Relaxed structures from a DFT study of TiSi2 (Fddd); C54 structure, axes b < a < c, in biaxial tension in (001)

They can include metastable forms, forms that only their symmetry keeps from distorting, and reference structures, such as a clean host or a free molecule. Many lattices were held, and may come from another functional.

The crystal (TiSi2), relaxed in r2SCAN with its biaxial tensile strain held at 0.8% and its other strains free:
{"group": "Fddd", "origin": 2, "cell": {"a": 4.82, "b": 8.3, "c": 8.499}, "sites": [["Si", "16f", 0.125, 0.2876, 0.125], ["Ti", "8b", 0.125, 0.125, 0.625]]}

The crystal (TiSi2), relaxed in r2SCAN with its biaxial tensile strain held at 2% and its other strains free:
{"group": "Fddd", "origin": 2, "cell": {"a": 4.877, "b": 8.399, "c": 8.477}, "sites": [["Si", "16f", 0.125, 0.2877, 0.125], ["Ti", "8b", 0.125, 0.125, 0.625]]}

The crystal (TiSi2), relaxed in r2SCAN with its biaxial tensile strain held at 4% and its other strains free:
{"group": "Fddd", "origin": 2, "cell": {"a": 4.973, "b": 8.434, "c": 8.564}, "sites": [["Si", "16g", 0.125, 0.125, 0.4617], ["Ti", "8a", 0.125, 0.125, 0.125]]}

The crystal (TiSi2), relaxed in r2SCAN with its biaxial tensile strain held at 6% and its other strains free:
{"group": "Fddd", "origin": 2, "cell": {"a": 5.068, "b": 8.383, "c": 8.728}, "sites": [["Si", "16g", 0.125, 0.125, 0.4603], ["Ti", "8a", 0.125, 0.125, 0.125]]}

The crystal (TiSi2), relaxed in r2SCAN with its biaxial tensile strain held at 8% and its other strains free:
{"group": "Fddd", "origin": 2, "cell": {"a": 5.164, "b": 8.333, "c": 8.893}, "sites": [["Si", "16g", 0.125, 0.125, 0.4582], ["Ti", "8a", 0.125, 0.125, 0.125]]}

The crystal (TiSi2), relaxed in r2SCAN with its biaxial tensile strain held at 10% and its other strains free:
{"group": "Fddd", "origin": 2, "cell": {"a": 5.26, "b": 8.289, "c": 9.058}, "sites": [["Si", "16g", 0.125, 0.125, 0.4569], ["Ti", "8a", 0.125, 0.125, 0.125]]}

The crystal (TiSi2), relaxed in r2SCAN with its biaxial tensile strain held at 12% and its other strains free:
{"group": "Fddd", "origin": 2, "cell": {"a": 5.355, "b": 8.247, "c": 9.223}, "sites": [["Si", "16g", 0.125, 0.125, 0.4556], ["Ti", "8a", 0.125, 0.125, 0.125]]}

The crystal (TiSi2), relaxed in r2SCAN with its biaxial tensile strain held at 14% and its other strains free:
{"group": "Fddd", "origin": 2, "cell": {"a": 5.451, "b": 8.201, "c": 9.387}, "sites": [["Si", "16g", 0.125, 0.125, 0.4537], ["Ti", "8a", 0.125, 0.125, 0.125]]}

The crystal (TiSi2), relaxed in r2SCAN with its biaxial tensile strain held at 16% and its other strains free:
{"group": "Fddd", "origin": 2, "cell": {"a": 5.547, "b": 8.154, "c": 9.552}, "sites": [["Si", "16g", 0.125, 0.125, 0.452], ["Ti", "8a", 0.125, 0.125, 0.125]]}

The crystal (TiSi2), relaxed in r2SCAN with its biaxial tensile strain held at 20% and its other strains free:
{"group": "Fddd", "origin": 2, "cell": {"a": 5.738, "b": 8.044, "c": 9.881}, "sites": [["Si", "16g", 0.125, 0.125, 0.4493], ["Ti", "8a", 0.125, 0.125, 0.125]]}

The crystal (TiSi2), relaxed in r2SCAN with its biaxial tensile strain held at 22% and its other strains free:
{"group": "Fddd", "origin": 2, "cell": {"a": 5.833, "b": 7.99, "c": 10.046}, "sites": [["Si", "16g", 0.125, 0.125, 0.4481], ["Ti", "8a", 0.125, 0.125, 0.125]]}

The crystal (TiSi2), relaxed in r2SCAN with its biaxial tensile strain held at 18% and its other strains free:
{"group": "Fddd", "origin": 2, "cell": {"a": 5.642, "b": 8.102, "c": 9.717}, "sites": [["Si", "16g", 0.125, 0.125, 0.4507], ["Ti", "8a", 0.125, 0.125, 0.125]]}

The crystal (TiSi2), relaxed in PBEsol with its biaxial tensile strain held at 0.8% and its other strains free:
{"group": "Fddd", "origin": 2, "cell": {"a": 4.802, "b": 8.25, "c": 8.484}, "sites": [["Si", "16f", 0.125, 0.2889, 0.125], ["Ti", "8b", 0.125, 0.125, 0.625]]}

The crystal (TiSi2), relaxed in PBEsol with its biaxial tensile strain held at 2% and its other strains free:
{"group": "Fddd", "origin": 2, "cell": {"a": 4.859, "b": 8.349, "c": 8.46}, "sites": [["Si", "16f", 0.125, 0.2891, 0.125], ["Ti", "8b", 0.125, 0.125, 0.625]]}

The crystal (TiSi2), relaxed in PBEsol with its biaxial tensile strain held at 4% and its other strains free:
{"group": "Fddd", "origin": 2, "cell": {"a": 4.955, "b": 8.416, "c": 8.512}, "sites": [["Si", "16g", 0.125, 0.125, 0.4601], ["Ti", "8a", 0.125, 0.125, 0.125]]}

The crystal (TiSi2), relaxed in PBEsol with its biaxial tensile strain held at 6% and its other strains free:
{"group": "Fddd", "origin": 2, "cell": {"a": 5.05, "b": 8.367, "c": 8.676}, "sites": [["Si", "16g", 0.125, 0.125, 0.4588], ["Ti", "8a", 0.125, 0.125, 0.125]]}

The crystal (TiSi2), relaxed in PBEsol with its biaxial tensile strain held at 8% and its other strains free:
{"group": "Fddd", "origin": 2, "cell": {"a": 5.145, "b": 8.318, "c": 8.84}, "sites": [["Si", "16g", 0.125, 0.125, 0.4568], ["Ti", "8a", 0.125, 0.125, 0.125]]}

The crystal (TiSi2), relaxed in PBEsol with its biaxial tensile strain held at 10% and its other strains free:
{"group": "Fddd", "origin": 2, "cell": {"a": 5.24, "b": 8.272, "c": 9.003}, "sites": [["Si", "16g", 0.125, 0.125, 0.4553], ["Ti", "8a", 0.125, 0.125, 0.125]]}

The crystal (TiSi2), relaxed in PBEsol with its biaxial tensile strain held at 12% and its other strains free:
{"group": "Fddd", "origin": 2, "cell": {"a": 5.336, "b": 8.232, "c": 9.167}, "sites": [["Si", "16g", 0.125, 0.125, 0.4545], ["Ti", "8a", 0.125, 0.125, 0.125]]}

The crystal (TiSi2), relaxed in PBEsol with its biaxial tensile strain held at 14% and its other strains free:
{"group": "Fddd", "origin": 2, "cell": {"a": 5.431, "b": 8.187, "c": 9.331}, "sites": [["Si", "16g", 0.125, 0.125, 0.4533], ["Ti", "8a", 0.125, 0.125, 0.125]]}

The crystal (TiSi2), relaxed in PBEsol with its biaxial tensile strain held at 16% and its other strains free:
{"group": "Fddd", "origin": 2, "cell": {"a": 5.526, "b": 8.14, "c": 9.494}, "sites": [["Si", "16g", 0.125, 0.125, 0.4518], ["Ti", "8a", 0.125, 0.125, 0.125]]}

The crystal (TiSi2), relaxed in PBEsol with its biaxial tensile strain held at 20% and its other strains free:
{"group": "Fddd", "origin": 2, "cell": {"a": 5.717, "b": 8.039, "c": 9.822}, "sites": [["Si", "16g", 0.125, 0.125, 0.4493], ["Ti", "8a", 0.125, 0.125, 0.125]]}

The crystal (TiSi2), relaxed in PBEsol with its biaxial tensile strain held at 22% and its other strains free:
{"group": "Fddd", "origin": 2, "cell": {"a": 5.812, "b": 7.978, "c": 9.986}, "sites": [["Si", "16g", 0.125, 0.125, 0.448], ["Ti", "8a", 0.125, 0.125, 0.125]]}

The crystal (TiSi2), relaxed in PBEsol with its biaxial tensile strain held at 18% and its other strains free:
{"group": "Fddd", "origin": 2, "cell": {"a": 5.621, "b": 8.092, "c": 9.658}, "sites": [["Si", "16g", 0.125, 0.125, 0.4505], ["Ti", "8a", 0.125, 0.125, 0.125]]}

The crystal (TiSi2), relaxed in RPBE with its biaxial tensile strain held at 0.8% and its other strains free:
{"group": "Fddd", "origin": 2, "cell": {"a": 4.872, "b": 8.385, "c": 8.586}, "sites": [["Si", "16f", 0.125, 0.2877, 0.125], ["Ti", "8b", 0.125, 0.125, 0.625]]}

The crystal (TiSi2), relaxed in RPBE with its biaxial tensile strain held at 2% and its other strains free:
{"group": "Fddd", "origin": 2, "cell": {"a": 4.93, "b": 8.484, "c": 8.561}, "sites": [["Si", "16f", 0.125, 0.2878, 0.125], ["Ti", "8b", 0.125, 0.125, 0.625]]}

The crystal (TiSi2), relaxed in RPBE with its biaxial tensile strain held at 4% and its other strains free:
{"group": "Fddd", "origin": 2, "cell": {"a": 5.027, "b": 8.516, "c": 8.651}, "sites": [["Si", "16g", 0.125, 0.125, 0.4616], ["Ti", "8a", 0.125, 0.125, 0.125]]}

The crystal (TiSi2), relaxed in RPBE with its biaxial tensile strain held at 6% and its other strains free:
{"group": "Fddd", "origin": 2, "cell": {"a": 5.124, "b": 8.465, "c": 8.817}, "sites": [["Si", "16g", 0.125, 0.125, 0.4602], ["Ti", "8a", 0.125, 0.125, 0.125]]}

The crystal (TiSi2), relaxed in RPBE with its biaxial tensile strain held at 8% and its other strains free:
{"group": "Fddd", "origin": 2, "cell": {"a": 5.22, "b": 8.414, "c": 8.983}, "sites": [["Si", "16g", 0.125, 0.125, 0.4582], ["Ti", "8a", 0.125, 0.125, 0.125]]}

The crystal (TiSi2), relaxed in RPBE with its biaxial tensile strain held at 10% and its other strains free:
{"group": "Fddd", "origin": 2, "cell": {"a": 5.317, "b": 8.368, "c": 9.15}, "sites": [["Si", "16g", 0.125, 0.125, 0.4571], ["Ti", "8a", 0.125, 0.125, 0.125]]}

The crystal (TiSi2), relaxed in RPBE with its biaxial tensile strain held at 12% and its other strains free:
{"group": "Fddd", "origin": 2, "cell": {"a": 5.414, "b": 8.324, "c": 9.316}, "sites": [["Si", "16g", 0.125, 0.125, 0.456], ["Ti", "8a", 0.125, 0.125, 0.125]]}

The crystal (TiSi2), relaxed in RPBE with its biaxial tensile strain held at 14% and its other strains free:
{"group": "Fddd", "origin": 2, "cell": {"a": 5.51, "b": 8.28, "c": 9.483}, "sites": [["Si", "16g", 0.125, 0.125, 0.4545], ["Ti", "8a", 0.125, 0.125, 0.125]]}

The crystal (TiSi2), relaxed in RPBE with its biaxial tensile strain held at 16% and its other strains free:
{"group": "Fddd", "origin": 2, "cell": {"a": 5.607, "b": 8.233, "c": 9.649}, "sites": [["Si", "16g", 0.125, 0.125, 0.4528], ["Ti", "8a", 0.125, 0.125, 0.125]]}

The crystal (TiSi2), relaxed in RPBE with its biaxial tensile strain held at 20% and its other strains free:
{"group": "Fddd", "origin": 2, "cell": {"a": 5.8, "b": 8.125, "c": 9.982}, "sites": [["Si", "16g", 0.125, 0.125, 0.4503], ["Ti", "8a", 0.125, 0.125, 0.125]]}

The crystal (TiSi2), relaxed in RPBE with its biaxial tensile strain held at 22% and its other strains free:
{"group": "Fddd", "origin": 2, "cell": {"a": 5.897, "b": 8.063, "c": 10.148}, "sites": [["Si", "16g", 0.125, 0.125, 0.449], ["Ti", "8a", 0.125, 0.125, 0.125]]}

The crystal (TiSi2), relaxed in RPBE with its biaxial tensile strain held at 18% and its other strains free:
{"group": "Fddd", "origin": 2, "cell": {"a": 5.704, "b": 8.179, "c": 9.815}, "sites": [["Si", "16g", 0.125, 0.125, 0.4517], ["Ti", "8a", 0.125, 0.125, 0.125]]}
